Relaxed crystal structures

Ti2SnO6 (P-31m), relaxed in B3LYP:
{"group": "P-31m", "cell": {"a": 5.037, "c": 4.483}, "sites": [["Ti", "2c", "1/3", "2/3", 0], ["Sn", "1b", 0, 0, 0.5], ["O", "6k", 0.3439, 0, 0.2337]]}

Zr2SnO6 (P-31m), relaxed in B3LYP:
{"group": "P-31m", "cell": {"a": 5.394, "c": 4.489}, "sites": [["Zr", "2c", "1/3", "2/3", 0], ["Sn", "1b", 0, 0, 0.5], ["O", "6k", 0.3298, 0, 0.2416]]}

Ti2GeO6 (P-31m), relaxed in B3LYP:
{"group": "P-31m", "cell": {"a": 4.92, "c": 4.259}, "sites": [["Ti", "2c", "1/3", "2/3", 0], ["Ge", "1b", 0, 0, 0.5], ["O", "6k", 0.3281, 0, 0.2459]]}

PbTi2O6 (P-31m), relaxed in B3LYP:
{"group": "P-31m", "cell": {"a": 5.113, "c": 4.618}, "sites": [["Ti", "2c", "1/3", "2/3", 0], ["Pb", "1b", 0, 0, 0.5], ["O", "6k", 0.3545, 0, 0.2267]]}

PbZr2O6 (P-31m), relaxed in B3LYP:
{"group": "P-31m", "cell": {"a": 5.482, "c": 4.604}, "sites": [["Zr", "2c", "1/3", "2/3", 0], ["Pb", "1b", 0, 0, 0.5], ["O", "6k", 0.3407, 0, 0.2349]]}

Ti2SiO6 (P-31m), relaxed in B3LYP:
{"group": "P-31m", "cell": {"a": 4.825, "c": 4.15}, "sites": [["Ti", "2c", "1/3", "2/3", 0], ["Si", "1b", 0, 0, 0.5], ["O", "6k", 0.3159, 0, 0.2539]]}
